Relaxed point defects in AlGa3N4 (Pmn21)

Each is one defect in a periodic cell, named by the atoms that it adds and removes. Nearby atoms may have rearranged, and its site needn't be the most stable one. Unless it was free, the lattice is the bulk crystal's, which may come from another functional.

Al in place of one N atom (Al9Ga24N31, charge -3, atomic moments summing to 0.5 μB), loosely relaxed in r2SCAN:
64
Lattice="6.3244 5.4767 -5.1396 6.3244 -5.4767 -5.1396 -6.3244 5.4767 -5.1396" pbc="T T T"
N 6.324 4.313 -13.573
Al 3.224 6.389 -12.853
Ga 4.701 3.587 -12.834
Ga 7.948 3.587 -12.834
N 3.128 0.947 -10.979
N 9.521 0.947 -10.979
N 1.609 3.702 -11.011
N 3.175 6.417 -10.977
N 4.78 3.684 -10.889
N 7.87 3.685 -10.889
N 1.543 9.126 -10.897
N 6.324 0.958 -10.817
Ga 1.499 1.848 -10.345
Ga 4.718 1.832 -10.276
Ga 7.93 1.832 -10.276
Ga 3.153 4.59 -10.279
Ga 1.577 7.272 -10.27
Al 0 4.501 -10.244
Al 6.325 4.516 -10.246
Al -0.001 2.745 -8.491
N 6.324 -0.877 -8.413
N -1.494 1.509 -8.386
N 1.494 1.51 -8.384
N 6.324 4.484 -8.394
N 3.134 -0.855 -8.308
N 9.514 -0.854 -8.308
N 4.645 1.804 -8.318
N 8.003 1.805 -8.318
N 3.285 4.685 -8.338
N -1.679 7.293 -8.338
N 1.679 7.293 -8.337
Ga 4.743 -1.792 -7.789
Ga 7.905 -1.792 -7.789
Ga -0.001 6.202 -7.785
Al 3.1 0.912 -7.713
Ga 6.324 0.926 -7.731
Ga 4.729 3.636 -7.697
Ga 7.92 3.636 -7.696
Al 3.213 6.437 -7.724
Ga 0 0.517 -7.619
Ga -1.497 4.224 -7.579
Ga 1.496 4.224 -7.581
N 4.716 -1.776 -5.871
N 3.15 0.939 -5.837
N 6.325 0.861 -5.787
N 4.781 3.649 -5.757
N 0 0.822 -5.71
N -1.608 3.738 -5.592
N 1.608 3.739 -5.595
Ga 4.825 -3.63 -5.206
Ga -1.585 1.866 -5.174
Ga 1.585 1.866 -5.175
Al 6.324 4.508 -5.166
Al 0 4.624 -5.16
Ga 3.172 -0.887 -5.139
Ga 4.748 1.795 -5.13
Ga -3.226 4.615 -5.098
Ga 3.225 4.615 -5.098
N 3.039 -0.791 -3.198
N -1.583 1.82 -3.213
N 1.583 1.821 -3.214
Ga 0 0.86 -2.641
Al 3.111 0.961 -2.584
N 0 0.759 -0.726
